Relaxed surfaces of GaIn7Se8 (R3m)

Miller indices refer to the conventional cell with roughly a = 8.0 Å, c = 26.0 Å. A slab's termination, or an adsorbate's site, needn't be the most stable one. Unless it was free, the lattice is the bulk crystal's, which may come from another functional.

A (11-20) slab (3 Ga, 21 In and 24 Se atoms), relaxed in r2SCAN:
48
Lattice="9.8067 0 0 3.2493 12.2442 0 0 0 26.5524" pbc="T T F"
Se 12.458 10.62 7.068
Se 4.343 1.013 7.17
In 4.803 9.597 7.687
In 7.266 10.884 7.719
In 9.82 0.111 8.996
In 2.508 1.456 9.023
Se 7.653 1.462 9.098
Se 2.507 4.022 9.088
Se 4.386 7.469 9.205
Se 9.248 10.008 9.298
In 6.663 6.398 9.754
Ga 8.949 7.723 9.847
In 8.322 2.845 11.132
In 10.778 4.161 11.118
Se 6.05 4.392 11.22
Se 10.712 6.966 11.228
Se 2.877 10.714 11.217
Se 4.029 0.896 11.316
In 4.948 9.181 11.303
In 7.433 10.545 11.34
In 0.225 0.068 13.276
Ga 2.56 1.311 13.276
Se 7.738 1.386 13.276
Se 2.539 3.786 13.276
In 6.588 5.965 13.276
In 9.04 7.379 13.276
Se 4.403 7.489 13.276
Se 9.151 10.03 13.276
Se 4.029 0.896 15.236
In 4.948 9.181 15.249
In 7.433 10.545 15.213
Se 6.05 4.392 15.332
Se 10.712 6.966 15.324
Se 2.877 10.714 15.335
In 8.322 2.845 15.42
In 10.778 4.161 15.434
Ga 8.949 7.723 16.706
In 6.663 6.398 16.798
Se 4.386 7.469 17.347
Se 9.248 10.008 17.254
In 2.508 1.456 17.529
Se 7.653 1.462 17.454
Se 2.507 4.022 17.464
In 9.82 0.111 17.556
In 7.266 10.884 18.834
In 4.803 9.597 18.866
Se 4.343 1.013 19.382
Se 12.458 10.62 19.485

A (01-15) slab (3 Ga, 21 In and 24 Se atoms), relaxed in r2SCAN with the first 20 atoms held:
48
Lattice="8.0191 0 0 4.0096 14.4467 0 0 0 26.8221" pbc="T T F"
Se 1.913 1.061 11.341
Se 6.106 1.061 11.341
Se 1.968 6.869 11.326
Se 6.051 6.869 11.326
In 4.01 6.664 12.982
In 8.019 6.785 13.113
In 6.046 11.144 13.116
In 9.992 11.144 13.116
Se 4.01 4.038 13.304
Se 4.01 12.853 13.323
Se 8.019 4.137 13.366
Se 8.019 12.855 13.503
In 2.021 3.905 15.043
In 5.998 3.905 15.043
In 4.01 8.318 15.227
Ga 8.019 8.373 15.239
Se 2.041 1.305 15.482
Se 5.978 1.305 15.482
Se 6.106 9.944 15.496
Se 9.932 9.944 15.496
Se 5.996 13.261 7.457
Se 10.042 13.261 7.457
Se 8.019 2.593 7.733
Se 4.01 2.706 8.05
In 1.988 1.301 8.582
In 6.031 1.301 8.582
In 8.019 12.386 8.872
In 4.01 12.505 9.011
Se 8.019 9.717 9.088
Se 4.01 9.817 9.152
In 6.032 9.516 10.828
In 10.007 9.516 10.828
In 8.019 13.927 11.136
Ga 4.01 13.985 11.159
In 8.019 0.891 17.033
In 4.01 1.244 17.22
In 2.012 5.647 17.246
In 6.007 5.647 17.246
Se 8.019 7.335 17.522
Se 4.01 7.309 17.699
Se 4.01 13.103 18.286
Se 8.019 13.49 18.574
Ga 4.01 3.306 18.902
In 8.019 2.726 19.244
Se 2.046 4.478 19.723
Se 5.973 4.478 19.723
In 1.795 0.064 19.933
In 6.224 0.064 19.933

A (01-18) slab (4 Ga, 28 In and 32 Se atoms), relaxed in r2SCAN with the first 38 atoms held:
64
Lattice="8.0191 0 0 0 20.4378 0 0 0 29.4396" pbc="T T F"
Se 4.01 0.495 11.469
Se 0 0.579 11.55
In 4.01 3.131 11.688
In 0 3.223 11.84
Se 2.097 12.124 11.879
Se 5.922 12.124 11.879
In 1.973 7.49 12.729
In 6.046 7.49 12.729
Se 2.041 17.813 13.045
Se 5.978 17.813 13.045
In 2.021 0.01 13.144
In 5.998 0.01 13.144
Se 4.01 9.122 13.28
Se 0 9.087 13.457
Ga 0 4.346 14.245
In 4.01 4.294 14.221
Se 0 14.64 14.406
Se 4.01 14.724 14.487
In 0 17.276 14.625
Se 1.913 5.831 14.816
Se 6.106 5.831 14.816
In 4.01 17.368 14.778
In 2.037 1.197 15.667
In 5.983 1.197 15.667
Se 1.968 11.52 15.983
Se 6.051 11.52 15.983
In 1.988 14.155 16.082
In 6.031 14.155 16.082
Se 0 2.829 16.218
Se 4.01 2.794 16.394
In 0 18.439 17.159
Ga 4.01 18.491 17.183
Se 4.01 8.347 17.344
Se 0 8.431 17.425
In 4.01 10.983 17.563
In 0 11.075 17.715
Se 2.097 19.976 17.754
Se 5.922 19.976 17.754
Se 2.05 10.594 7.59
Se 5.969 10.594 7.59
In 0 9.309 8.075
Se 0 6.757 8.53
Se 4.01 6.96 8.608
In 4.01 9.628 8.958
Se 1.969 3.688 10.111
Se 6.05 3.688 10.111
In 2.022 6.334 10.202
In 5.997 6.334 10.202
Ga 4.01 10.727 11.41
In 0 10.892 11.619
In 2.002 15.347 18.594
In 6.017 15.347 18.594
In 2.028 8.513 19.13
In 5.991 8.513 19.13
Se 4.01 16.999 19.159
Se 0 16.915 19.328
Ga 0 12.286 20.107
In 4.01 11.981 20.2
Se 1.976 13.682 20.662
Se 6.043 13.682 20.662
In 1.746 8.949 21.971
In 6.273 8.949 21.971
Se 0 10.988 22.152
Se 4.01 10.425 22.373
